Relaxed structures: amorphous SiO2/HfO2 with an oxide layer of 75% Lu and 25% Nd

Each slab has the added oxide between SiO2 below and HfO2 above. Learned potentials melted, quenched and relaxed it. DFT then relaxed only its middle, for up to 12 steps.

A slab (Hf24Lu6Nd2O108Si24), relaxed in r2SCAN:
164
Lattice="10.5 0 0 0 10.5 0 0 0 29" pbc="T T F"
O 7.549 8.555 5.372
O 10.416 8.448 5.509
O 9.002 6.321 5.553
O 5.518 10.246 5.716
O 6.22 2.295 5.904
Si 8.935 7.883 5.913
O 3.552 1.296 6.013
O 8.865 1.651 6.097
O 2.268 9.375 6.125
O 0.997 1.225 6.242
O 2.024 6.709 6.166
O 0.493 4.634 6.312
Si 5.123 1.172 6.394
O 8.237 4.099 6.363
Si 1.264 8.144 6.412
Si 6.49 9.203 6.451
Si 2.34 0.419 6.648
Si 7.66 2.62 6.615
Si 9.44 5.14 6.582
Si 1.809 5.321 7.032
Si 10.136 1.412 7.067
O 3.163 4.462 7.334
O 5.609 8.139 7.306
O 8.773 8.165 7.521
O 7.305 10.165 7.499
O 9.89 0.076 7.945
O 5.156 1.197 8.031
O 0.75 8.021 7.962
O 10.246 2.674 8.095
O 9.471 5.821 8.059
O 7.465 2.416 8.22
Si 8.641 9.618 8.223
O 2.434 0.303 8.257
O 1.423 5.681 8.585
O 5.323 3.706 8.732
Si 4.047 4.688 8.726
O 4.529 6.225 8.738
Si 0.167 6.698 8.758
Si 5.025 7.752 8.782
Si 6.013 2.256 8.928
O 3.753 8.69 9.199
Si 2.935 10.028 9.628
Si 10.057 2.964 9.678
O 8.306 9.479 9.826
O 6.162 7.936 9.886
O 8.695 3.591 10.131
O 3.271 4.241 10.062
O 0.636 4.042 10.301
O 10.295 6.882 10.299
O 1.585 9.415 10.385
O 10.38 1.585 10.528
O 6.192 1.991 10.479
O 3.722 0.402 10.701
Si 7.242 8.694 10.787
Si 2.054 3.939 11.013
O 8.024 7.485 11.531
O 2.029 2.462 11.714
Si 9.595 7.138 11.742
Si 1.257 9.208 11.937
Si 0.6 1.692 11.977
O 6.489 9.549 11.974
Lu 5.133 1.184 12.079
Nd 8.163 3.953 12.15
O 10.354 8.478 12.263
O 2.389 4.838 12.368
O 1.058 0.237 12.61
O 9.522 5.902 12.785
O 2.382 8.527 12.842
O 10.106 2.54 12.961
O 6.99 2.224 13.083
O 4.173 2.737 13.44
Si 2.925 3.858 13.579
Si 5.982 9.09 13.57
O 5.278 7.628 13.65
O 4.793 10.216 13.758
Lu 3.362 7.079 14.101
O 1.858 2.901 14.44
O 7.302 9.13 14.495
Lu 2.604 10.308 14.472
Si 7.368 2.429 14.64
O 8.255 3.85 14.668
O 3.539 4.923 14.679
Hf 10.377 2.696 15.087
O 8.535 1.453 15.224
Nd 9.279 6.115 15.219
O 0.616 0.772 15.362
O 10.323 8.113 15.383
O 6.019 2.207 15.483
O 2.524 8.434 15.501
Lu 9.125 9.884 15.499
Hf 3.98 2.799 15.738
O 0.379 4.639 15.652
O 3.322 1.032 16.046
Hf 1.146 8.131 17.021
O 2.553 3.257 17.207
O 7.724 6.423 17.218
O 7.8 9.731 17.246
O 10.421 2.771 17.319
O 10.356 6.447 17.407
O 10.376 9.822 17.395
O 5.074 3.246 17.456
O 7.707 3.151 17.471
O 5.232 6.441 17.494
O 5.257 9.852 17.496
Lu 1.303 1.02 17.56
Lu 6.517 1.214 17.557
O 2.361 6.522 17.605
Hf 1.172 4.744 17.666
Hf 6.413 8.197 17.801
Hf 6.579 4.76 17.917
O 2.355 9.381 18.111
Hf 9.11 2.866 18.941
Hf 3.766 3.005 19.017
Hf 3.857 6.326 18.971
Hf 9.101 6.519 19.002
Hf 9.128 9.906 18.988
Hf 3.942 10.113 19
O 8.001 1.137 19.073
O 2.757 1.298 19.085
O 7.785 8.15 19.247
O 2.645 4.683 19.279
O 10.452 4.653 19.321
O 7.925 4.813 19.347
O 10.462 1.147 19.422
O 5.241 1.296 19.392
O 4.959 8.173 19.41
O 5.201 4.753 19.472
O 10.395 8.156 19.451
O 4.035 2.957 21.105
O 9.287 2.96 21.096
O 4.037 6.454 21.105
O 9.288 6.452 21.095
O 4.04 9.954 21.103
O 9.291 9.952 21.095
O 1.315 2.948 21.297
O 6.562 2.953 21.3
O 1.315 6.448 21.299
O 6.564 6.451 21.301
O 1.318 9.949 21.294
O 6.565 9.951 21.296
Hf 0.205 1.198 21.579
Hf 5.452 1.201 21.589
Hf 0.202 4.699 21.582
Hf 5.45 4.702 21.59
Hf 0.205 8.197 21.58
Hf 5.453 8.202 21.589
Hf 2.786 2.947 22.689
Hf 8.04 2.952 22.683
Hf 2.787 6.447 22.689
Hf 8.041 6.45 22.684
Hf 2.787 9.948 22.687
Hf 8.041 9.95 22.681
O 9.335 1.204 23.049
O 1.641 1.196 23.111
O 4.083 1.201 23.061
O 6.896 1.201 23.11
O 1.64 4.696 23.112
O 4.081 4.702 23.064
O 6.893 4.701 23.114
O 9.334 4.704 23.056
O 1.641 8.2 23.111
O 4.083 8.2 23.06
O 6.895 8.203 23.111
O 9.335 8.2 23.052

A slab (Hf24Lu6Nd2O108Si24), relaxed in r2SCAN:
164
Lattice="10.5 0 0 0 10.5 0 0 0 29" pbc="T T F"
O 6.747 2.186 5.249
O 5.884 4.93 5.162
O 7.482 9.965 5.315
O 4.007 6.961 5.447
O 6.456 7.503 5.46
O 4.28 2.982 5.611
O 2.395 1.121 5.731
O 2.08 8.963 5.655
Si 5.82 3.424 5.818
O 1.711 3.65 5.815
O 1.597 6.34 5.784
Si 5.43 6.338 5.89
Si 7.099 0.85 6.115
Si 2.645 7.499 6.136
Si 7.484 8.54 6.127
O 9.919 5.189 6.234
O 8.898 7.745 6.173
Si 2.865 2.581 6.252
Si 1.023 4.974 6.426
Si 1.762 10.338 6.485
O 0.201 0.15 6.815
O 5.765 0.5 7.015
O 8.332 1.097 7.135
Si 9.241 6.435 7.063
O 6.34 3.605 7.359
O 5.428 6.012 7.505
O 2.886 7.628 7.741
O 7.07 8.876 7.675
O 7.943 5.783 7.755
Si 9.657 0.679 7.945
O 3.097 2.569 7.851
O 2.472 10.2 7.929
O 1.308 4.886 8.028
Si 6.574 5.019 8.142
O 10.321 6.966 8.185
Si 6.027 9.979 8.265
O 10.076 2.051 8.74
Si 3.154 8.936 8.663
O 4.735 9.194 8.793
O 9.43 9.98 9.009
Si 0.487 5.74 9.097
O 6.603 0.385 9.469
Si 3.112 2.633 9.452
O 6.271 5.085 9.741
O 4.08 3.84 9.858
O 10.104 4.562 9.889
O 1.668 2.972 10.036
Si 0.055 2.923 10.068
O 2.577 8.75 10.102
O 3.654 1.311 10.237
O 1.424 6.418 10.188
Si 9.403 9.317 10.493
O 9.168 7.771 10.608
Si 4.972 4.844 10.712
Si 6.857 0.714 11.02
O 0.431 9.83 11.117
O 3.965 6.072 11.155
O 7.261 2.252 11.34
O 8.247 10.318 11.324
O 10.242 2.338 11.54
Si 2.379 6.276 11.511
Si 1.903 9.149 11.484
Si 3.906 0.934 11.82
O 5.481 0.404 11.866
O 5.55 4.183 12.094
O 8.133 4.718 12.135
Nd 9.795 6.179 12.2
O 2.832 10.249 12.21
O 1.661 5.118 12.335
O 1.984 7.709 12.269
Si 7.101 3.554 12.366
Lu 9.838 0.561 12.845
O 3.586 2.142 12.845
O 9.754 8.896 13.064
Lu 1.479 3.248 13.488
O 6.922 2.984 13.875
O 10.234 4.241 14.136
O 0.698 1.294 14.367
Lu 4.706 3.33 14.398
O 9.755 6.734 14.472
O 8.707 0.184 14.652
Hf 8.833 8.582 14.73
O 7.046 7.769 14.818
O 2.818 4.094 14.87
Si 9.922 5.323 15.27
O 5.625 4.88 15.705
Hf 10.177 0.638 15.974
Lu 7.321 3.168 16.04
O 8.426 5.118 15.993
O 5.194 2.275 16.214
Hf 6.448 6.606 16.238
O 9.797 9.053 16.428
O 9.229 2.222 16.545
O 0.484 5.434 16.478
Nd 2.89 5.376 16.827
O 4.815 7.437 16.904
Hf 4.234 1.677 17.887
O 7.64 7.082 17.86
O 5.32 10.423 17.883
O 2.856 0.1 17.973
O 0.254 0.471 17.955
O 2.899 3.368 17.974
O 2.474 7.445 17.984
O 7.785 3.571 18.139
Lu 9.249 5.358 18.107
Hf 4.057 8.839 18.242
O 8.281 0.197 18.28
Hf 9.425 8.988 18.518
Hf 9.384 2.008 18.703
O 0.014 3.805 18.71
O 10.254 7.055 18.781
O 5.536 2.152 19.3
O 5.611 5.387 19.354
Lu 6.647 0.084 19.594
Hf 1.615 0.234 19.628
O 5.467 8.525 19.619
Hf 1.723 3.468 19.68
Hf 6.749 7.01 19.731
Hf 1.503 7.315 19.692
Hf 6.661 3.74 19.772
O 0.359 9.157 19.869
O 2.303 5.404 20.01
O 0.392 1.808 20.071
O 2.952 1.816 20.13
O 8.091 8.738 20.084
O 2.88 8.929 20.102
O 8.049 1.994 20.219
O 8.13 5.38 20.16
O 1.689 0.14 21.817
O 6.941 0.138 21.819
O 1.686 3.628 21.827
O 6.937 3.627 21.821
O 1.688 7.126 21.816
O 6.939 7.128 21.814
O 4.214 0.131 22.007
O 9.464 0.134 22.015
O 4.21 3.627 22.021
O 9.462 3.631 22.024
O 4.21 7.124 22.005
O 9.461 7.132 22.012
Hf 3.094 1.878 22.306
Hf 8.346 1.881 22.308
Hf 3.094 5.375 22.306
Hf 8.346 5.38 22.303
Hf 3.098 8.878 22.294
Hf 8.349 8.882 22.302
Hf 0.434 0.132 23.401
Hf 5.68 0.127 23.398
Hf 0.43 3.63 23.41
Hf 5.681 3.625 23.403
Hf 0.43 7.131 23.399
Hf 5.679 7.125 23.393
O 1.722 1.877 23.78
O 4.531 1.873 23.832
O 6.97 1.879 23.778
O 9.782 1.88 23.837
O 1.72 5.382 23.777
O 4.532 5.38 23.829
O 6.97 5.379 23.77
O 9.78 5.386 23.831
O 1.722 8.882 23.761
O 4.531 8.875 23.819
O 6.97 8.879 23.765
O 9.783 8.881 23.83

A slab (Hf24Lu6Nd2O108Si24), relaxed in r2SCAN:
164
Lattice="10.5 0 0 0 10.5 0 0 0 29" pbc="T T F"
O 0.84 8.941 5.223
O 9.098 7.178 5.465
O 5.346 7.885 5.542
O 3.725 9.862 5.486
O 8.989 4.465 5.727
O 6.382 10.398 5.676
O 1.665 0.791 5.79
O 8.192 1.866 5.882
O 4.191 5.452 5.918
O 6.791 5.821 5.942
Si 2.143 9.735 5.927
O 2.261 3.598 5.954
Si 9.937 8.491 6.002
Si 5.168 9.394 6.109
O 8.937 9.77 6.091
Si 8.383 5.905 6.212
Si 5.375 6.476 6.34
Si 7.77 0.373 6.39
Si 1.586 2.216 6.552
Si 9.028 3.075 6.579
Si 2.922 4.879 6.746
O 0.037 2.566 6.758
O 1.899 6.135 6.985
O 2.336 8.826 7.288
O 10.449 7.977 7.456
O 5.347 9.317 7.738
O 8.534 5.994 7.837
Si 1.474 7.513 7.764
O 2.355 1.893 7.938
O 5.153 6.781 7.937
O 7.542 0.557 7.986
O 8.458 3.424 8.077
O 3.437 4.273 8.177
Si 8.52 4.809 8.947
Si 5.214 8.133 8.853
Si 2.932 2.97 8.992
O 9.765 1.462 9.327
O 1.576 7.26 9.35
Si 8.174 1.049 9.406
O 3.834 8.423 9.626
O 1.51 3.06 9.817
O 7.136 4.77 9.786
O 9.76 4.744 9.964
O 3.988 2.528 10.143
O 6.31 8.039 10.055
O 7.285 2.176 10.22
Si 0.513 1.861 10.301
O 8.111 10.219 10.308
Si 2.748 7.551 10.453
O 1.254 0.503 10.772
Si 7.04 3.62 10.922
O 3.344 6.258 11.128
Si 9.837 4.093 11.455
O 10.379 2.595 11.594
O 2.079 8.593 11.59
Si 4.214 2.887 11.726
O 5.641 3.754 11.736
Si 6.311 7.833 11.69
O 10.045 9.21 11.8
Si 8.561 9.861 11.802
Si 1.042 9.846 11.902
O 8.262 3.95 11.98
O 6.749 6.334 12.13
O 3.19 3.884 12.444
O 0.085 5.107 12.418
O 7.482 8.784 12.374
O 4.908 8.045 12.47
O 4.527 1.571 12.607
O 8.592 0.697 12.69
Lu 4.659 5.823 12.788
O 1.44 10.291 13.384
Nd 8.587 5.858 13.688
Hf 1.702 4.721 13.78
Lu 2.933 8.625 13.803
O 2.892 6.519 13.923
Si 5.048 1.084 14.072
O 6.645 1.264 14.231
Si 8.239 0.907 14.276
O 4.603 10.047 14.311
O 1.151 3.088 14.688
O 0.17 5.479 14.942
O 5.728 6.471 14.894
O 9.306 1.824 15.014
O 0.948 8.316 14.993
O 8.452 9.954 14.993
O 3.316 4.531 15.137
O 4.378 1.727 15.373
O 8.054 4.487 15.403
Nd 6.474 8.848 15.399
Lu 0.13 10.228 15.549
O 8.509 7.125 15.555
O 3.744 8.307 15.897
Lu 2.704 2.761 16.064
Hf 3.674 6.29 16.055
Lu 9.982 3.535 16.21
Hf 0.09 7.035 16.257
Hf 7.02 5.844 16.477
Lu 3.706 10.352 16.531
O 1.673 0.745 16.593
O 1.884 6.395 17.04
O 5.096 5.321 17.121
O 6.672 7.761 17.323
O 10.328 8.792 17.322
O 5.612 10.298 17.297
O 1.463 3.607 17.478
O 9.925 5.39 17.728
O 10.014 1.931 17.916
O 7.172 1.966 18.115
O 3.449 1.619 18.151
O 7.242 5.197 18.366
Hf 5.401 1.467 18.75
Hf 1.381 1.801 18.77
Hf 1.483 5.215 18.86
O 3.358 5.393 18.974
Hf 6.775 8.721 19.104
Hf 5.272 5.234 19.166
O 8.408 10.058 19.203
Hf 8.627 1.712 19.34
Hf 10.01 8.817 19.263
O 8.424 7.504 19.408
Hf 8.859 5.456 19.494
O 0.544 0.097 19.674
O 5.457 3.336 19.731
O 0.388 6.847 19.705
O 0.924 3.472 19.812
O 5.688 7.108 19.785
O 5.72 10.384 19.826
O 8.762 3.558 19.936
O 1.935 1.737 21.394
O 7.184 1.748 21.386
O 1.937 5.243 21.393
O 7.187 5.234 21.386
O 1.933 8.739 21.394
O 7.182 8.736 21.385
O 4.658 1.741 21.581
O 9.91 1.741 21.58
O 4.66 5.24 21.578
O 9.913 5.242 21.585
O 4.656 8.741 21.581
O 9.907 8.741 21.58
Hf 0.53 3.491 21.876
Hf 5.781 3.491 21.871
Hf 0.529 6.992 21.878
Hf 5.776 6.991 21.868
Hf 0.527 10.491 21.876
Hf 5.773 10.491 21.869
Hf 3.195 1.739 22.976
Hf 8.442 1.74 22.97
Hf 3.197 5.239 22.974
Hf 8.442 5.238 22.972
Hf 3.192 8.739 22.977
Hf 8.44 8.739 22.969
O 1.906 3.492 23.346
O 7.153 3.492 23.347
O 1.903 6.992 23.349
O 7.151 6.988 23.338
O 1.901 10.489 23.348
O 7.15 10.492 23.334
O 4.348 3.49 23.399
O 9.595 3.489 23.4
O 4.346 6.989 23.397
O 9.592 6.992 23.401
O 4.343 10.49 23.401
O 9.59 10.49 23.398

A slab (Hf24Lu6Nd2O108Si24), relaxed in r2SCAN:
164
Lattice="10.5 0 0 0 10.5 0 0 0 29" pbc="T T F"
O 9.739 0.756 5.158
O 1.187 9.284 5.287
O 9.006 8.667 5.486
O 8.738 3.546 5.585
O 8.251 6.157 5.569
Si 10.173 9.781 5.744
O 2.245 6.961 5.944
O 3.973 8.956 5.887
O 6.047 0.08 6.003
Si 9.345 2.083 6.068
O 5.645 2.652 6.094
O 3.972 4.904 6.094
O 6.487 8.022 6.156
Si 2.411 8.58 6.159
Si 8.047 7.609 6.283
Si 8.325 4.835 6.506
O 3.032 2.526 6.612
Si 5.438 9.182 6.562
O 0.265 2.458 6.734
Si 4.377 3.445 6.726
Si 6.451 1.424 6.806
O 8.058 1.578 6.929
Si 2.793 5.747 6.873
O 1.712 4.614 7.345
Si 1.647 2.975 7.367
O 6.914 4.845 7.353
O 10.213 9.863 7.365
O 9.506 5.06 7.619
O 2.159 9.079 7.695
O 8.411 7.379 7.892
O 3.34 6.514 8.185
O 5.422 9.258 8.205
O 5.941 1.275 8.339
O 4.755 3.789 8.286
O 0.404 7.352 8.288
Si 0.667 8.96 8.309
Si 9.608 6.411 8.517
Si 6.05 4.673 8.734
O 1.731 2.239 8.796
Si 5.276 0.06 9.167
O 3.701 0.466 9.361
O 5.551 6.061 9.394
Si 3.99 6.455 9.644
O 0.703 9.411 9.818
Si 2.704 1.588 9.931
O 6.726 3.848 9.962
O 9.317 6.177 10.102
O 3.088 5.299 10.349
O 6.051 10.392 10.526
O 3.982 7.739 10.627
O 3.577 2.71 10.716
O 1.79 0.9 11.081
Si 1.186 9.915 11.248
Si 3.481 4.161 11.399
Si 6.566 4.107 11.565
Si 8.927 6.238 11.708
O 5.006 4.59 11.947
O 7.677 5.185 11.963
O 10.297 9.957 12.04
O 2.188 8.933 12.055
Si 3.625 8.161 12.164
Lu 6.401 0.674 12.356
O 6.683 2.769 12.455
O 8.558 7.609 12.451
O 10.179 5.764 12.645
O 2.594 4.196 12.722
O 4.713 9.295 12.737
O 8.325 0.859 13.162
Si 9.734 0.151 13.347
O 3.63 6.982 13.253
O 0.295 1.216 13.993
Lu 0.788 4.635 14.025
Lu 4.116 5.077 14.132
Lu 9.651 7.406 14.298
Si 5.256 9.333 14.298
O 5.86 0.327 14.478
O 6.398 8.197 14.481
O 6.254 4.84 14.645
O 9.713 9.561 14.6
Nd 7.71 2.85 14.732
O 9.607 3.716 14.787
O 1.054 6.656 15.012
O 2.464 4.089 15.328
O 4.112 9.172 15.404
Hf 6.469 6.589 15.57
Hf 0.08 0.608 15.84
O 8.468 6.422 15.936
O 4.456 6.267 15.956
Lu 2.582 7.841 16.035
O 4.199 2.367 16.244
O 1.393 9.724 16.407
O 8.746 1.185 16.489
Si 2.748 2.989 16.457
O 1.538 1.866 16.692
Nd 4.877 0.311 17.064
O 6.522 6.829 17.649
O 2.766 3.948 17.874
O 6.908 4.348 17.871
Hf 8.453 5.844 17.935
O 2.861 6.66 17.939
O 10.289 7.057 17.927
O 6.738 9.467 17.859
Lu 4.794 5.467 18.035
O 3.221 9.22 17.991
O 10.073 4.442 18.05
O 10.111 10.05 18.212
Hf 1.728 0.125 18.312
Hf 8.141 0.357 18.259
O 6.425 1.568 18.293
Hf 1.205 5.716 18.49
O 3.457 1.224 18.724
O 1.103 1.831 19.436
Hf 6.785 3.128 19.448
O 8.56 1.88 19.535
O 8.339 7.123 19.5
Hf 6.518 8.215 19.45
Hf 10.076 8.366 19.518
Hf 2.943 2.86 19.619
Hf 10.071 3.139 19.611
O 4.886 6.866 19.645
Hf 3.233 8.059 19.622
O 4.825 3.894 19.794
O 1.301 7.046 19.953
O 1.447 9.541 20.001
O 8.29 9.574 20.011
O 1.377 4.332 20.056
O 8.375 4.382 20.059
O 4.89 9.396 20.069
O 3.118 3.123 21.684
O 6.606 3.12 21.688
O 10.093 3.122 21.682
O 3.128 8.375 21.677
O 6.618 8.372 21.683
O 10.108 8.373 21.68
O 3.114 0.402 21.871
O 6.612 0.402 21.88
O 10.109 0.401 21.873
O 3.116 5.65 21.881
O 10.111 5.648 21.88
O 6.612 5.651 21.886
Hf 1.361 4.542 22.165
Hf 4.864 4.537 22.174
Hf 8.358 4.536 22.171
Hf 1.362 9.791 22.157
Hf 4.864 9.787 22.161
Hf 8.36 9.787 22.164
Hf 3.11 1.873 23.266
Hf 6.608 1.874 23.273
Hf 10.105 1.874 23.265
Hf 3.119 7.128 23.265
Hf 6.616 7.128 23.272
Hf 10.114 7.126 23.266
O 1.353 3.172 23.632
O 8.352 3.171 23.649
O 1.369 8.426 23.629
O 4.869 8.424 23.641
O 8.365 8.423 23.643
O 1.359 0.733 23.683
O 4.856 0.727 23.689
O 8.361 0.728 23.691
O 4.858 3.17 23.65
O 1.365 5.986 23.689
O 4.863 5.982 23.697
O 8.367 5.98 23.695

A slab (Hf24Lu6Nd2O108Si24), relaxed in r2SCAN:
164
Lattice="10.5 0 0 0 10.5 0 0 0 29" pbc="T T F"
O 0.157 7.94 5.227
O 8.508 2.124 5.259
O 2.84 7.321 5.309
O 8 7.351 5.27
O 0.565 1.267 5.414
O 2.162 9.77 5.424
O 5.884 2.443 5.499
O 5.411 6.386 5.474
O 3.276 1.653 5.63
O 7.429 4.682 5.628
O 9.048 9.944 5.625
Si 1.643 8.293 5.807
Si 9.534 1 5.892
Si 7.337 3.072 5.933
Si 6.974 6.236 5.946
Si 9.2 8.319 5.876
Si 1.981 0.748 6.039
Si 3.934 6.487 6.169
Si 4.66 1.943 6.449
O 3.195 5.057 6.394
O 4.979 0.571 7.264
O 1.437 8.235 7.404
O 9.583 1.3 7.496
O 7.467 2.858 7.541
O 4.41 3.12 7.538
O 7.012 6.582 7.547
O 9.196 7.953 7.479
O 4.149 7.168 7.61
O 1.915 0.639 7.685
Si 3.121 4.091 7.682
O 1.792 3.168 7.814
O 7.395 0.229 8.111
Si 8.22 1.629 8.299
Si 2.713 7.684 8.361
Si 5.835 0.018 8.517
Si 8.152 7.243 8.507
Si 1.863 1.843 8.776
O 3.324 4.834 9.087
O 5.415 9.06 9.116
O 8.784 6.07 9.393
O 7.814 8.468 9.502
O 5.586 0.99 9.845
O 0.621 1.55 9.772
O 8.412 2.108 9.806
O 3.092 2.223 9.754
O 2.405 7.601 9.865
Si 3.447 3.738 10.331
Si 6.433 8.469 10.346
O 0.444 9.6 10.796
O 4.86 3.701 11.01
O 6.271 7.041 10.988
Si 0.444 0.643 11.108
O 2.209 4.198 11.294
Lu 8.042 5.72 11.298
Si 5.952 0.686 11.391
Si 8.499 2.274 11.408
O 6.571 9.7 11.432
Lu 0.963 7.816 11.631
O 9.553 1.114 11.916
O 8.846 3.722 11.95
O 7 1.832 11.969
O 1.616 1.03 12.144
O 9.69 6.662 12.371
O 4.82 0.863 12.566
Si 2.351 4.325 12.909
Lu 5.363 3.381 13.015
O 6.702 5.103 12.973
O 3.66 5.235 13.204
O 2.995 2.859 13.437
O 2.119 7.742 13.376
O 0.931 4.593 13.543
O 10.134 8.884 13.507
Si 2.021 1.549 13.613
O 4.827 8.875 13.567
Si 9.471 7.443 13.814
Si 4.463 10.424 13.931
O 7.825 7.39 14.002
O 2.892 0.32 14.239
Hf 3.821 7.075 14.156
Si 7.032 5.921 14.309
Lu 9.48 0.299 14.371
O 0.7 1.999 14.425
Hf 9.821 3.726 14.517
O 8.588 2.209 14.831
O 5.421 3.632 15.043
O 5.745 6.569 15.014
O 8.161 5.106 15.146
O 5.376 0.302 15.186
O 10.2 6.894 15.157
Lu 1.304 8.523 15.462
Lu 6.275 8.777 15.47
O 7.921 10.031 15.476
O 3.563 8.34 15.715
O 3.212 5.917 15.822
O 0.392 10.333 15.867
O 10.321 4.163 16.302
Hf 4.214 4.251 16.373
Nd 7.176 1.356 16.773
O 2.91 2.779 16.848
Hf 9.157 5.847 16.923
Nd 0.685 1.605 17.277
O 8.976 7.72 17.42
O 5.565 8.214 17.438
Hf 3.709 7.227 17.494
O 1.873 8.221 17.535
O 5.517 3.025 17.603
O 9.065 2.187 17.833
O 4.954 5.53 17.852
O 7.697 4.892 18.117
O 5.274 0.438 18.259
Hf 3.917 1.814 18.31
O 7.624 10.128 18.406
O 2.415 0.596 18.587
O 10.11 5.427 18.646
O 2.564 5.763 18.57
O 0.054 10.204 18.815
Hf 9.039 8.892 18.993
Hf 9.062 3.639 19.128
Hf 5.863 4.26 19.136
Hf 5.85 9.236 19.112
Hf 1.799 9.284 19.194
O 3.835 8.337 19.506
O 0.499 3.289 19.705
O 7.28 2.946 19.797
O 4.092 3.1 19.765
Hf 1.229 5.453 19.767
O 0.464 7.731 19.811
O 7.337 8.016 19.811
O 2.116 4.179 21.371
O 5.613 4.185 21.369
O 9.115 4.179 21.366
O 2.117 9.427 21.37
O 5.614 9.434 21.367
O 9.111 9.43 21.367
O 2.114 1.65 21.563
O 5.614 1.657 21.561
O 9.115 1.653 21.563
O 2.114 6.9 21.564
O 5.614 6.907 21.568
O 9.114 6.902 21.558
Hf 7.365 2.771 21.85
Hf 0.365 8.016 21.85
Hf 0.365 2.767 21.852
Hf 3.863 2.77 21.852
Hf 3.863 8.019 21.854
Hf 7.365 8.021 21.851
Hf 9.114 5.433 22.95
Hf 2.114 0.18 22.954
Hf 5.614 0.184 22.951
Hf 9.113 0.181 22.953
Hf 2.114 5.43 22.956
Hf 5.613 5.434 22.956
O 0.364 4.137 23.324
O 3.865 4.138 23.327
O 7.364 4.139 23.324
O 0.362 9.386 23.321
O 3.865 9.388 23.328
O 7.364 9.389 23.326
O 0.364 1.328 23.382
O 3.863 1.33 23.378
O 7.363 1.331 23.376
O 0.361 6.579 23.379
O 3.862 6.58 23.383
O 7.367 6.581 23.378

A slab (Hf24Lu6Nd2O108Si24), relaxed in r2SCAN:
164
Lattice="10.5 0 0 0 10.5 0 0 0 30" pbc="T T F"
O 2.934 7.616 5.483
O 2.021 5.082 5.637
O 2.283 10.496 5.851
O 10.009 3.853 6.002
O 4.697 5.555 6.042
Si 3.159 6.142 6.167
O 1.854 2.555 6.257
O 7.084 4.106 6.258
Si 1.091 3.98 6.435
Si 2.674 8.983 6.365
O 6.705 0.15 6.616
Si 2.622 1.268 6.835
O 4.266 1.364 6.823
Si 8.585 3.684 6.849
O 9.384 10.019 6.812
Si 6.032 5.204 6.932
O 4.204 9.258 6.943
Si 5.177 0.056 7.222
O 8.49 2.088 7.192
O 6.965 6.523 7.185
O 1.292 8.655 7.197
Si 8.154 0.487 7.343
O 9.471 7.399 7.415
Si 10.236 8.835 7.608
O 2.877 6.383 7.755
O 1.141 4.42 8.002
O 8.774 4.814 8.029
Si 8.352 6.4 8.048
O 2.164 1.002 8.395
O 5.543 4.683 8.405
Si 2.068 5.465 8.818
O 5.476 10.496 8.785
O 8.065 0.122 8.921
O 10.206 9.215 9.189
O 8.085 6.774 9.572
O 10.47 1.292 9.69
Si 9.46 0.017 9.788
O 3.239 4.946 9.77
Si 4.844 4.86 9.824
Si 1.594 1.187 9.927
O 0.99 6.119 9.871
Si 5.354 0 10.4
O 2.316 2.524 10.5
O 5.049 3.397 10.473
O 5.384 6.239 10.515
O 5.113 8.95 10.916
O 6.622 0.747 11.018
O 4.174 0.945 10.961
Si 8.186 6.555 11.147
O 1.751 10.478 11.051
Si 3.831 2.534 11.172
O 9.004 10.361 11.328
Si 0.475 5.932 11.42
Si 5.574 7.521 11.524
O 10.289 4.447 11.686
O 7.771 5.061 11.662
O 9.67 6.961 11.659
O 8.444 2.449 11.825
O 7.201 7.681 11.786
Si 7.878 0.928 11.983
Si 8.851 3.95 12.295
O 1.568 6.321 12.476
O 3.821 3.189 12.612
Si 1.797 10.302 12.697
O 4.944 7.022 12.92
O 0.405 9.604 13.242
O 7.665 0.273 13.4
Lu 8.827 8.993 13.409
O 1.764 1.249 13.479
O 2.93 9.372 13.465
Lu 2.98 7.143 13.707
O 8.661 4.057 13.878
Nd 5.733 4.896 14.189
Lu 2.986 2.863 14.479
O 3.504 5.153 14.529
O 7.874 7.393 14.485
O 5.189 2.538 14.791
Lu 0.616 0.18 15.187
O 9.251 9.754 15.38
O 7.65 1.937 15.832
Si 6.043 1.765 15.916
Lu 8.977 3.547 15.902
O 3.35 7.383 15.869
O 2.614 1.221 16.038
Si 8.179 6.941 15.986
O 5.876 0.149 16.111
O 10.438 2.007 16.198
O 7.487 5.441 16.159
Nd 3.739 9.668 16.179
O 2.023 3.985 16.278
O 9.796 6.758 16.326
O 5.085 4.749 16.383
O 1.425 9.202 16.533
Hf 3.295 5.588 16.735
Lu 8.003 10.316 16.873
O 7.577 7.967 17.141
Hf 1.55 2.332 17.358
O 5.668 2.414 17.395
Hf 0.46 7.801 17.544
O 8.164 3.751 17.921
Hf 6.345 4.698 17.929
O 9.511 9.181 18.181
O 1.874 6.502 18.258
O 3.913 0.076 18.402
O 4.625 6.095 18.381
O 3.049 3.177 18.596
O 1.267 0.663 18.808
O 8.645 1.009 18.774
O 0.366 3.348 18.784
Hf 4.625 1.978 19.03
O 7.047 6.158 19.195
Hf 8.213 7.797 19.229
O 10.025 6.931 19.338
Hf 9.037 2.902 19.469
O 5.848 3.543 19.69
O 6.376 8.736 19.657
O 1.176 8.812 19.839
Hf 10.113 10.358 19.773
Hf 2.715 10.14 19.932
Hf 5.308 7.01 19.975
Hf 1.81 3.564 20.279
Hf 1.361 6.661 20.333
O 2.979 5.185 20.503
O 5.248 0.898 20.596
O 2.895 1.695 20.58
O 3.738 8.306 20.559
O 8.62 9.24 20.727
O 10.197 1.688 20.768
O 8.392 4.23 20.846
O 0.434 4.993 20.935
Hf 6.624 10.151 21.441
O 5.521 5.65 21.542
O 7.5 1.863 21.643
Hf 6.601 3.698 21.601
O 8.101 6.828 21.933
O 6.057 8.328 22.161
O 2.53 10.136 22.16
O 2.165 3.492 22.285
O 2.384 6.752 22.3
O 0.041 10.111 22.283
Hf 3.741 1.5 22.422
Hf 9.38 5.18 22.539
O 10.427 6.97 22.537
Hf 9.347 1.357 22.574
O 4.79 3.318 22.574
Hf 3.684 5.113 22.599
Hf 3.972 8.537 22.608
O 10.036 3.276 22.779
O 4.968 10.461 22.846
Hf 9.043 8.48 22.945
O 8.04 10.273 22.942
O 7.471 4.693 23.319
Hf 6.598 6.557 23.398
O 4.602 6.703 23.66
Hf 1.348 10.21 23.872
Hf 1.172 3.325 23.979
Hf 1.287 6.863 23.998
O 2.561 1.542 24.085
O 2.641 8.588 24.238
O 0.056 1.36 24.266
O 2.553 4.967 24.308
O 0.077 5.151 24.319
O 7.873 7.683 24.35
O 0.114 8.62 24.423
